Relaxed crystal structures

NaLaNb4O12 (I4/mmm), relaxed in r2SCAN:
{"group": "I4/mmm", "cell": {"a": 5.545, "c": 15.883}, "sites": [["Na", "2a", 0, 0, 0], ["La", "2b", 0, 0, 0.5], ["Nb", "8g", 0, 0.5, 0.1296], ["O", "4c", 0, 0.5, 0], ["O", "4d", 0, 0.5, 0.25], ["O", "16m", 0.2444, 0.2444, 0.3849]]}

LuHfNbO6 (Pc), relaxed in r2SCAN:
{"group": "Pc", "cell": {"a": 8.1, "b": 5.388, "c": 5.147, "beta": 110.57}, "sites": [["Nb", "2a", 0, 0.2971, 0.25], ["Lu", "2a", 0.6625, 0.7484, 0.1237], ["Hf", "2a", 0.3528, 0.7657, 0.4377], ["O", "2a", 0.8435, 0.4345, 0.4348], ["O", "2a", 0.8342, 0.0765, 0.0431], ["O", "2a", 0.1342, 0.3782, 0.0017], ["O", "2a", 0.1801, 0.1242, 0.5224], ["O", "2a", 0.4815, 0.5215, 0.276], ["O", "2a", 0.495, 0.0288, 0.2709]]}

LuHfNbO6 (Cc), relaxed in r2SCAN:
{"group": "Cc", "cell": {"a": 15.209, "b": 5.355, "c": 5.147, "beta": 92.04}, "sites": [["Nb", "4a", 0, 0.3, 0.25], ["Lu", "4a", 0.8304, 0.7625, 0.2899], ["Hf", "4a", 0.177, 0.769, 0.2683], ["O", "4a", 0.9242, 0.4309, 0.5191], ["O", "4a", 0.9147, 0.0783, 0.1306], ["O", "4a", 0.0651, 0.3736, 0.9264], ["O", "4a", 0.0921, 0.1251, 0.4243], ["O", "4a", 0.2374, 0.5046, 0.03], ["O", "4a", 0.2493, 0.0139, 0.0312]]}

LuHfNbO6 (P-1), relaxed in r2SCAN:
{"group": "P-1", "cell": {"a": 8.119, "b": 5.361, "c": 5.14, "alpha": 86.39, "beta": 110.16, "gamma": 89.75}, "sites": [["Nb", "2i", -0.01, 0.2946, 0.2474], ["Hf", "2i", 0.3572, 0.7586, 0.4302], ["Lu", "2i", 0.3363, 0.2414, 0.8861], ["O", "2i", 0.1215, 0.3698, 0.0062], ["O", "2i", 0.16, 0.5631, 0.5386], ["O", "2i", 0.1633, 0.0655, 0.4752], ["O", "2i", 0.1928, 0.8647, 1.0041], ["O", "2i", 0.4827, 0.5164, 0.2503], ["O", "2i", 0.5023, 0.026, 0.2607]]}

LuHfNbO6 (P21), relaxed in r2SCAN:
{"group": "P2_1", "cell": {"a": 8.062, "b": 5.092, "c": 5.231, "beta": 108.95}, "sites": [["Nb", "2a", 0.1842, 0.25, 0.1145], ["Hf", "2a", 0.1732, 0.7669, 0.5671], ["Lu", "2a", 0.501, 0.7446, 0.2406], ["O", "2a", 0.0445, 0.1198, 0.388], ["O", "2a", 0.0208, 0.6023, 0.1353], ["O", "2a", 0.2999, 0.4807, 0.9296], ["O", "2a", 0.3191, -0.0136, 0.8952], ["O", "2a", 0.3328, 0.013, 0.38], ["O", "2a", 0.3253, 0.5069, 0.4399]]}

LuHfNbO6 (P1), relaxed in r2SCAN:
{"group": "P1", "cell": {"a": 7.908, "b": 5.176, "c": 6.294, "alpha": 68.71, "beta": 62.19, "gamma": 72.76}, "sites": [["Nb", "1a", 0.993, 0.993, 0.02], ["Nb", "1a", 0.7703, 0.3337, 0.6446], ["Lu", "1a", 0.2702, 0.2861, 0.1172], ["Lu", "1a", 0.1363, 0.6423, 0.5753], ["Hf", "1a", 0.6212, 0.6927, 0.0892], ["Hf", "1a", 0.4968, 0.0486, 0.5375], ["O", "1a", 0.0702, -0.0161, 0.2592], ["O", "1a", 0.7397, 0.8785, 0.2407], ["O", "1a", 0.852, 0.3887, 0.9145], ["O", "1a", 0.1576, 0.6781, 0.9103], ["O", "1a", 0.6825, 0.3418, 0.4059], ["O", "1a", 0.0098, 0.4438, 0.4272], ["O", "1a", 0.8899, 0.9499, 0.7651], ["O", "1a", 0.5856, 0.6519, 0.7586], ["O", "1a", 0.38, 0.8882, 0.3857], ["O", "1a", 0.4126, 0.4325, 0.2692], ["O", "1a", 0.2275, 0.2045, 0.7669], ["O", "1a", 0.537, 0.0893, 0.8764]]}
